Relaxed structures: Ge/Si0.625Ge0.25Sn0.125 on Si0.5Ge0.5(001)

Each layer is strained to the substrate's lattice, and an alloy is one quasirandom cell.

Bulk Si0.625Ge0.25Sn0.125, strained in its (001) plane (8 Ge, 20 Si and 4 Sn atoms), relaxed in r2SCAN+rVV10:
32
Lattice="7.8362 0 0 0 7.8362 0 0 0 11.3548" pbc="T T T"
Ge 0.144 7.829 0.548
Si 3.767 0.037 0.599
Ge 0.005 3.912 0.628
Ge 3.917 3.868 0.686
Sn 5.857 0.062 1.961
Si 5.908 3.853 2.029
Si 1.974 7.825 2.092
Ge 1.932 3.927 2.153
Si 1.874 1.906 3.452
Ge 5.98 2.044 3.532
Si 1.959 5.926 3.55
Sn 5.867 5.798 3.632
Si 0.054 1.856 4.905
Sn 3.881 1.972 5.021
Si 0.132 5.998 5.005
Ge 3.781 5.87 5.133
Si 0.028 0.032 6.408
Sn 0.045 3.898 6.422
Si 3.899 7.776 6.549
Si 3.878 3.982 6.572
Si 5.902 0.014 7.805
Si 1.937 0.011 7.856
Si 5.794 3.905 7.911
Si 2.044 3.916 7.961
Si 5.856 1.932 9.238
Si 1.969 1.959 9.221
Si 1.934 5.881 9.214
Ge 5.9 5.903 9.239
Si 0.029 1.967 10.549
Si 3.876 1.926 10.591
Si 0.044 5.857 10.583
Ge 3.868 5.9 10.632

A superlattice of the two layers (62 Ge, 27 Si and 7 Sn atoms), relaxed in r2SCAN:
96
Lattice="7.8362 0 0 0 7.8362 0 0 0 34.2281" pbc="T T T"
Ge 0.036 0.026 0.655
Ge 0.081 3.91 0.687
Ge 3.864 3.984 0.832
Ge 3.904 7.779 0.791
Ge 5.921 3.943 2.115
Ge 5.919 7.818 2.13
Ge 1.936 0.015 2.184
Ge 1.932 3.913 2.248
Ge 5.894 1.966 3.545
Ge 1.953 1.947 3.637
Ge 1.929 5.896 3.623
Ge 5.92 5.876 3.587
Ge 3.944 1.958 5.009
Ge 7.819 1.957 5.033
Ge 3.932 5.882 4.996
Ge 7.834 5.883 5.065
Ge 3.928 3.923 6.437
Ge 3.931 7.835 6.441
Ge 7.829 0.009 6.473
Ge 7.833 3.912 6.468
Ge 1.969 0.003 7.88
Ge 5.872 0.001 7.887
Ge 1.969 3.914 7.88
Ge 5.872 3.917 7.888
Ge 1.964 1.958 9.318
Ge 5.873 1.954 9.311
Ge 1.961 5.876 9.313
Ge 5.874 5.881 9.307
Ge 3.924 1.95 10.742
Ge 7.829 1.952 10.742
Ge 3.926 5.88 10.739
Ge 7.826 5.879 10.737
Ge 3.94 3.914 12.152
Ge 7.808 3.918 12.162
Ge 3.919 7.833 12.176
Ge 7.831 7.83 12.18
Ge 1.961 3.919 13.527
Ge 5.87 0 13.619
Ge 5.866 3.907 13.631
Ge 1.96 7.825 13.602
Ge 1.954 1.993 14.964
Ge 1.97 5.831 14.989
Ge 5.867 1.946 15.079
Ge 5.856 5.877 15.055
Ge 0.05 1.971 16.444
Ge 0.025 5.844 16.418
Ge 3.85 1.962 16.455
Ge 3.88 5.856 16.485
Si 3.747 0.003 17.791
Ge 0.148 7.808 17.806
Ge 0.005 3.923 17.899
Ge 3.912 3.893 17.957
Sn 5.832 0.051 19.166
Si 5.906 3.854 19.278
Si 1.985 7.805 19.321
Ge 1.93 3.938 19.408
Si 1.879 1.897 20.669
Ge 5.975 2.027 20.747
Si 1.962 5.928 20.794
Sn 5.865 5.807 20.863
Si 0.054 1.847 22.113
Sn 3.88 1.969 22.236
Si 0.13 6.003 22.231
Ge 3.784 5.87 22.36
Si 0.027 0.036 23.621
Sn 0.042 3.892 23.63
Si 3.877 3.979 23.782
Si 3.898 7.778 23.759
Si 5.9 0.018 25.004
Si 1.938 0.015 25.055
Si 5.788 3.903 25.115
Si 2.046 3.914 25.167
Si 5.85 1.929 26.431
Si 1.973 1.954 26.417
Si 1.939 5.889 26.406
Ge 5.894 5.91 26.429
Si 0.024 1.967 27.721
Si 3.877 1.914 27.788
Si 0.042 5.864 27.754
Ge 3.867 5.919 27.829
Ge 0.002 3.916 29.132
Ge 0.136 7.834 29.066
Si 3.771 0.044 29.184
Ge 3.914 3.87 29.2
Sn 5.887 0.068 30.528
Si 5.908 3.863 30.52
Ge 1.928 3.927 30.645
Si 1.933 7.834 30.634
Si 1.848 1.936 31.97
Si 1.927 5.906 32.046
Ge 6.019 2.089 32.051
Sn 5.891 5.77 32.155
Si 0.065 1.985 33.475
Sn 3.889 1.983 33.471
Si 0.143 5.873 33.556
Ge 3.764 5.865 33.573
